Relaxed structures: Fm-3m Al(111) on Pnma Sn2S3(001)

10 cells of Al(111) on 2 of Sn2S3(001), with [2-31] along [010]; the film is strained by +2.6% and −4.3% in the plane and +1.0% along its normal. The learned potential PET-MAD placed the film on the substrate, for up to three pairs of terminations. DFT then relaxed up to 6 Å on each side of the interface, with the rest of the substrate held and the rest of the film rigid, and the same atoms of each slab alone.

The interface (Al60S48Sn32), relaxed in r2SCAN+rVV10:
140
Lattice="-7.5103 0 0 -3.7552 -8.9544 0 0 0 53.76" pbc="T T F"
S -4.696 -1.909 6.512
S -0.941 -1.909 6.512
Sn -6.572 -0.219 7.226
Sn -2.817 -0.219 7.226
S -6.576 -4.734 7.981
S -2.821 -4.734 7.981
Sn -8.451 -3.109 8.719
Sn -4.696 -3.109 8.719
S -8.453 -7.51 9.495
S -4.697 -7.51 9.495
S -6.573 -1.504 9.52
S -2.818 -1.504 9.52
Sn -6.572 -5.926 10.245
Sn -2.817 -5.926 10.245
S -8.449 -4.291 11.009
S -4.694 -4.291 11.009
Sn -8.449 -8.785 11.889
Sn -4.694 -8.785 11.889
S -10.327 -7.037 12.508
S -6.572 -7.037 12.508
S -6.572 -2.559 13.576
S -2.816 -2.559 13.576
Sn -8.449 -4.308 14.194
Sn -4.694 -4.308 14.194
S -8.449 -8.777 15.066
S -4.694 -8.777 15.066
Sn -6.572 -1.464 15.836
Sn -2.816 -1.464 15.836
S -6.572 -5.931 16.513
S -2.816 -5.931 16.513
S -8.449 -3.023 16.622
S -4.694 -3.023 16.622
Sn -8.449 -7.49 17.299
Sn -4.694 -7.49 17.299
S -6.572 -0.178 18.069
S -2.816 -0.178 18.069
Sn -6.571 -4.647 18.941
Sn -2.816 -4.647 18.941
S -8.449 -6.395 19.559
S -4.694 -6.395 19.559
S -4.694 -1.918 20.627
S -0.939 -1.918 20.627
Sn -6.572 -0.17 21.245
Sn -2.816 -0.17 21.245
S -6.572 -4.655 22.117
S -2.816 -4.655 22.117
Sn -8.449 -3.013 22.887
Sn -4.694 -3.013 22.887
S -8.449 -7.5 23.564
S -4.694 -7.5 23.564
S -6.572 -1.454 23.674
S -2.816 -1.454 23.674
Sn -6.571 -5.942 24.351
Sn -2.816 -5.942 24.351
S -8.449 -4.3 25.12
S -4.694 -4.3 25.12
Sn -8.449 -8.785 25.992
Sn -4.694 -8.785 25.992
S -10.327 -7.037 26.611
S -6.572 -7.037 26.611
S -6.572 -2.559 27.678
S -2.816 -2.559 27.678
Sn -8.449 -4.308 28.297
Sn -4.694 -4.308 28.297
S -8.437 -8.562 28.848
S -4.673 -8.55 28.965
Sn -6.537 -1.13 29.774
Sn -2.817 -1.125 29.791
S -2.768 -6.169 30.757
S -6.551 -6.062 30.778
S -8.433 -3.117 30.818
S -4.668 -3.169 30.987
Sn -8.359 -7.789 31.417
Sn -4.702 -7.709 31.502
Sn -2.72 -4.167 32.352
Sn -6.628 -4.014 32.426
S -6.353 -1.023 33.545
S -2.676 -1.121 33.963
S -8.339 -6.532 34.136
S -4.689 -5.877 34.157
Al -4.7 -1.637 35
Al -6.514 -6.089 35.669
Al -1.929 -2.532 35.703
Al -7.2 -0.712 35.654
Al -9.089 -5.113 35.848
Al -4.208 -4.176 35.756
Al -6.873 -3.393 35.799
Al -6.061 -8.764 35.869
Al -8.734 -7.977 35.928
Al -3.865 -7.086 35.935
Al -5.76 -4.575 38.043
Al -6.106 -1.877 37.968
Al -1.247 -1.004 38.039
Al -5.412 -7.244 38.143
Al -8.031 -6.375 38.093
Al -3.174 -5.497 38.062
Al -3.498 -2.773 38.06
Al -3.871 -0.13 38.112
Al -10.287 -8.199 38.178
Al -8.382 -3.681 38.151
Al -4.368 -8.495 40.433
Al -6.997 -7.6 40.433
Al -9.626 -6.705 40.433
Al -4.744 -5.809 40.433
Al -7.372 -4.914 40.433
Al -2.491 -4.018 40.433
Al -5.119 -3.123 40.433
Al -7.748 -2.227 40.433
Al -2.866 -1.332 40.433
Al -5.495 -0.436 40.433
Al -5.996 -8.794 42.753
Al -8.624 -7.899 42.753
Al -3.743 -7.003 42.753
Al -6.371 -6.108 42.753
Al -9 -5.212 42.753
Al -4.118 -4.317 42.753
Al -6.747 -3.421 42.753
Al -1.865 -2.526 42.753
Al -4.493 -1.631 42.753
Al -7.122 -0.735 42.753
Al -10.207 -8.221 45.064
Al -5.325 -7.326 45.064
Al -7.954 -6.43 45.064
Al -3.072 -5.535 45.064
Al -5.701 -4.639 45.064
Al -8.329 -3.744 45.064
Al -3.447 -2.849 45.064
Al -6.076 -1.953 45.064
Al -1.194 -1.058 45.064
Al -3.823 -0.162 45.064
Al -4.303 -8.523 47.398
Al -6.931 -7.628 47.398
Al -9.56 -6.732 47.398
Al -4.678 -5.837 47.398
Al -7.307 -4.941 47.398
Al -2.425 -4.046 47.398
Al -5.054 -3.15 47.398
Al -7.683 -2.255 47.398
Al -2.801 -1.359 47.398
Al -5.429 -0.464 47.398

The strained slab of Fm-3m Al(111) alone (Al60), relaxed in r2SCAN+rVV10:
60
Lattice="-7.5103 0 0 -3.7552 -8.9544 0 0 0 25.6" pbc="T T F"
Al -6.051 -8.701 7.003
Al -8.68 -7.805 7.003
Al -3.798 -6.91 7.002
Al -6.427 -6.015 7.002
Al -9.056 -5.119 7.003
Al -4.174 -4.224 7.002
Al -6.802 -3.329 7.002
Al -1.92 -2.433 7.002
Al -4.548 -1.537 7.002
Al -7.177 -0.642 7.002
Al -10.251 -8.094 9.314
Al -5.369 -7.199 9.314
Al -7.998 -6.303 9.314
Al -3.116 -5.408 9.314
Al -5.745 -4.512 9.314
Al -8.373 -3.617 9.314
Al -3.491 -2.721 9.314
Al -6.12 -1.826 9.314
Al -1.238 -0.93 9.314
Al -3.867 -0.035 9.314
Al -4.337 -8.414 11.639
Al -6.966 -7.519 11.639
Al -9.594 -6.623 11.639
Al -4.713 -5.728 11.639
Al -7.341 -4.833 11.639
Al -2.459 -3.937 11.639
Al -5.088 -3.042 11.639
Al -7.717 -2.146 11.639
Al -2.835 -1.251 11.639
Al -5.464 -0.355 11.639
Al -5.964 -8.713 13.96
Al -8.593 -7.817 13.96
Al -3.711 -6.922 13.96
Al -6.34 -6.027 13.96
Al -8.968 -5.131 13.96
Al -4.087 -4.236 13.96
Al -6.715 -3.34 13.96
Al -1.834 -2.445 13.96
Al -4.462 -1.549 13.96
Al -7.091 -0.654 13.96
Al -10.175 -8.14 16.27
Al -5.294 -7.245 16.27
Al -7.922 -6.349 16.27
Al -3.041 -5.454 16.27
Al -5.669 -4.558 16.27
Al -8.298 -3.663 16.27
Al -3.416 -2.767 16.27
Al -6.045 -1.872 16.27
Al -1.163 -0.977 16.27
Al -3.792 -0.081 16.27
Al -4.272 -8.442 18.605
Al -6.9 -7.546 18.605
Al -9.529 -6.651 18.605
Al -4.647 -5.755 18.605
Al -7.276 -4.86 18.605
Al -2.394 -3.965 18.605
Al -5.023 -3.069 18.605
Al -7.651 -2.174 18.605
Al -2.77 -1.278 18.605
Al -5.398 -0.383 18.605
